Computed properties of Cs4K4TeSe3 (I4mm)

Cs4K4TeSe3 was derived from CsTlSe (P4/nmm; itself a constructed crystal) by replacing Tl by K, then replacing 25% of the Se by Te in an ordered pattern.

How was it computed?
The geometry is from r2SCAN (VASP, 450 eV cutoff) under symmetry constraints. Single-point runs followed with G0W0@r2SCAN (VASP). Values from PBEsol (GPAW) follow a separate relaxation.

Computing times, on virtual CPUs of a shared Intel Xeon server
Method | k-points | One run
r2SCAN (VASP) | 4×4×4 | not given
PBEsol (GPAW) | 4×4×4 | 6.4 min on 2 CPUs
HSE06 (VASP) | 2×2×2 | not given
G0W0@r2SCAN (VASP) | 2×2×2 | not given
evGW0@r2SCAN (VASP) | 1×1×1 | not given
One run is the wall time to compute the 12-atom cell from scratch, at fixed geometry with those k-points, plus any analysis of its bands, orbitals and charges, which differs between methods. Semilocal runs correct the energies, forces and stresses of HSE06 (VASP) for a coarse k-mesh, and a single run's time leaves them out.

The G0W0@r2SCAN gap is rough, as its basis and k-mesh aren't fully converged. Spin-orbit coupling is left out of the properties listed below, though the crystal holds Te.

Where are the atoms?
data_Cs4K4TeSe3
_symmetry_space_group_name_H-M 'I4mm'
_symmetry_Int_Tables_number 107
_cell_length_a 7.609
_cell_length_b 7.609
_cell_length_c 17.437
_cell_angle_alpha 90
_cell_angle_beta 90
_cell_angle_gamma 90
loop_
_atom_site_label
_atom_site_fract_x
_atom_site_fract_y
_atom_site_fract_z
Te1 0 0 0.1333
Se1 0 0 0.6414
Se2 0 0.5 0.3615
Cs1 0 0 0.921
Cs2 0 0 0.4334
Cs3 0 0.5 0.0677
K1 0.2544 0.2544 0.2531

What is known of its stability?
At 0 K, PBEsol finds no imaginary vibration at the zone centre. Its r2SCAN energy of mixing from CsKSe and CsKTe in the P4/nmm structure is +7 meV/atom.

What does the calculation predict?
Property | r2SCAN | G0W0@r2SCAN | PBEsol
Band gap (eV) | 2.51 | 3.61 | 2.01
Formation energy (eV/atom) | −1.277 | n/a | −1.068
Volume per atom (Å³) | 42.06 | n/a | 40.09
Bulk modulus (GPa) | 15 | n/a | 15

In r2SCAN the gap is direct in this ordered cell; the valence edge is mainly Se p and Te p; the conduction edge is mainly Se s, Cs s and K s. The self-consistent evGW0@r2SCAN in the program VASP gives a band gap of 3.31 eV.